Relaxed structures: Pnma NiGe(011) on P-3m1 CaCd2As2(10-11)

2 cells of NiGe(011) on 2 of CaCd2As2(10-11), with [1-11] along [2-1-1-3]; the film is strained by +2.9% and −3.0% in the plane and +0.6% along its normal. The learned potential PET-MAD placed the film on the substrate, for up to three pairs of terminations. DFT then relaxed up to 6 Å on each side of the interface, with the rest of the substrate held and the rest of the film rigid, and the same atoms of each slab alone.

The interface (28 As, 14 Ca, 28 Cd, 32 Ge and 32 Ni atoms), relaxed in r2SCAN+rVV10:
134
Lattice="2.1988 8.1054 0 -8.7953 0 0 0 0 48" pbc="T T F"
Cd -4.4 2.01 7.055
Cd -0.003 2.01 7.055
As -6.6 3.463 7.196
As -2.202 3.463 7.196
Ca -4.404 5.504 7.684
Ca -0.007 5.504 7.684
As -6.604 7.563 7.815
As -2.206 7.563 7.815
Cd -6.603 0.717 8.727
Cd -2.205 0.717 8.727
Cd -6.597 3.739 9.878
Cd -2.199 3.739 9.878
As -4.4 5.152 10.643
As -0.002 5.152 10.643
Ca -6.6 7.258 10.942
Ca -2.202 7.258 10.942
As -6.598 1.271 11.322
As -2.201 1.271 11.322
Cd -4.398 2.667 11.959
Cd 0 2.667 11.959
Cd -4.398 5.543 13.304
Cd 0 5.543 13.304
As -6.596 6.967 13.985
As -2.199 6.967 13.985
Ca -6.597 0.947 14.313
Ca -2.199 0.947 14.313
As -4.398 3.033 14.641
As 0 3.033 14.641
Cd -6.596 4.457 15.321
Cd -2.199 4.457 15.321
Cd -6.597 7.333 16.666
Cd -2.199 7.333 16.666
As -6.597 0.652 17.346
As -2.199 0.652 17.346
Ca -4.398 2.737 17.674
Ca 0 2.737 17.674
As -6.597 4.822 18.003
As -2.199 4.822 18.003
Cd -4.398 6.246 18.683
Cd 0 6.246 18.683
Cd -6.596 1.017 20.028
Cd -2.199 1.017 20.028
As -4.398 2.441 20.708
As 0 2.441 20.708
Ca -6.596 4.526 21.036
Ca -2.199 4.526 21.036
As -4.398 6.612 21.365
As 0 6.612 21.365
Cd -6.596 8.036 22.045
Cd -2.199 8.036 22.045
Cd -4.398 2.806 23.39
Cd 0 2.806 23.39
As -6.604 4.173 24.121
As -2.188 4.226 24.063
Ca -4.38 6.285 24.34
Ca -0.02 6.282 24.43
As -4.368 0.253 24.722
As -0.03 0.296 24.714
Cd -6.57 1.615 25.345
Cd -2.242 1.743 25.301
Cd -6.518 4.784 26.746
Cd -2.208 4.599 26.81
As -4.276 6.253 27.251
As 0.008 5.972 27.621
Ca -8.735 0.028 27.661
As -6.151 2.293 27.939
As -2.033 2.175 28.013
Ca -2.015 8.076 27.997
Cd 0.353 3.045 28.981
Cd -4.818 4.726 29.268
Ge -0.382 5.597 30.154
Ge -5.872 1.499 30.315
Ge -2.721 2.903 30.283
Ge -6.088 7.006 30.407
Ni -8.126 1.047 31.145
Ni -2.643 5.069 31.098
Ni -3.775 1.015 31.216
Ni -7.067 5.061 31.162
Ni -3.831 7.513 31.349
Ni -4.864 3.357 31.439
Ni -0.528 3.489 31.362
Ni 0.581 7.401 31.432
Ge -1.479 1.464 32.145
Ge -1.685 7.014 32.123
Ge -7.15 2.986 32.175
Ge -4.755 5.537 32.212
Ge -7.207 0.419 33.228
Ge -1.718 4.49 33.207
Ge 1.42 6.081 33.242
Ge -4.095 2.025 33.287
Ni -5.038 0.03 34.017
Ni -0.676 0.112 34.038
Ni 0.451 4.087 34.011
Ni -3.969 4.164 34.035
Ni -6.266 2.377 34.344
Ni -1.858 2.418 34.332
Ni -0.751 6.434 34.285
Ni -5.151 6.472 34.39
Ge -2.831 0.447 35.179
Ge 0.297 2.016 35.186
Ge -6.139 4.502 35.186
Ge -2.977 6.069 35.182
Ge -5.488 1 36.16
Ge -3.104 3.471 36.152
Ge 0.009 5.052 36.16
Ge -6.402 7.523 36.152
Ni -5.34 3.129 36.991
Ni -0.935 3.083 36.988
Ni -4.233 7.136 36.988
Ni 0.157 7.181 36.991
Ni -7.647 1.315 37.311
Ni -3.3 1.415 37.318
Ni -2.151 5.367 37.311
Ni -6.599 5.468 37.318
Ge -1.123 1.016 38.101
Ge -7.5 3.452 38.096
Ge -4.421 5.069 38.101
Ge -2.003 7.505 38.096
Ge -6.792 0.012 39.197
Ge -4.445 2.516 39.187
Ge -1.295 4.065 39.197
Ge 1.052 6.569 39.187
Ni -2.26 2.05 39.924
Ni -6.725 2.164 39.947
Ni -5.558 6.103 39.924
Ni -1.228 6.217 39.947
Ni -0.143 0.443 40.124
Ni -3.441 4.496 40.124
Ni -4.505 0.426 40.153
Ni 0.992 4.478 40.153
Ge -0.075 2.573 40.979
Ge -5.641 4.016 40.986
Ge -3.374 6.626 40.979
Ge -0.144 8.069 40.986

The strained slab of Pnma NiGe(011) alone (32 Ge and 32 Ni atoms), relaxed in r2SCAN+rVV10:
64
Lattice="2.1988 8.1054 0 -8.7953 0 0 0 0 24" pbc="T T F"
Ge -5.978 1.495 6.613
Ge -2.752 2.924 6.62
Ge -0.48 5.547 6.614
Ge -6.051 6.976 6.621
Ni -8.17 0.996 7.546
Ni -3.822 1.039 7.512
Ni -2.672 5.048 7.546
Ni -7.12 5.092 7.512
Ni -4.883 3.348 7.723
Ni -0.555 3.469 7.727
Ni 0.614 7.401 7.723
Ni -3.854 7.522 7.726
Ge -1.518 1.456 8.454
Ge -7.171 2.995 8.455
Ge -4.816 5.508 8.454
Ge -1.675 7.048 8.455
Ge -7.192 0.443 9.566
Ge -4.113 2.056 9.569
Ge -1.696 4.496 9.567
Ge 1.385 6.108 9.57
Ni -5.023 0.047 10.359
Ni -0.671 0.133 10.368
Ni 0.474 4.099 10.358
Ni -3.969 4.185 10.368
Ni -6.26 2.399 10.648
Ni -0.764 6.452 10.648
Ni -1.861 2.427 10.659
Ni -5.159 6.48 10.659
Ge -2.836 0.47 11.503
Ge 0.303 2.031 11.51
Ge -6.135 4.523 11.503
Ge -2.996 6.083 11.51
Ge -5.475 1.022 12.487
Ge -3.09 3.494 12.479
Ge 0.022 5.075 12.487
Ge -6.389 7.546 12.479
Ni -0.921 3.106 13.315
Ni -5.327 3.152 13.318
Ni -4.22 7.159 13.315
Ni 0.17 7.204 13.318
Ni -7.634 1.338 13.638
Ni -3.287 1.438 13.645
Ni -2.137 5.39 13.638
Ni -6.585 5.49 13.645
Ge -1.109 1.039 14.428
Ge -7.487 3.475 14.424
Ge -4.407 5.092 14.428
Ge -1.989 7.527 14.424
Ge -6.778 0.035 15.524
Ge -4.432 2.539 15.514
Ge -1.281 4.088 15.524
Ge 1.065 6.592 15.514
Ni -2.247 2.073 16.251
Ni -6.712 2.187 16.275
Ni -5.545 6.126 16.251
Ni -1.215 6.24 16.275
Ni -4.491 0.448 16.481
Ni -0.129 0.466 16.451
Ni -3.427 4.519 16.451
Ni 1.006 4.501 16.481
Ge -0.062 2.596 17.306
Ge -5.628 4.039 17.313
Ge -3.36 6.649 17.306
Ge -0.131 8.092 17.313
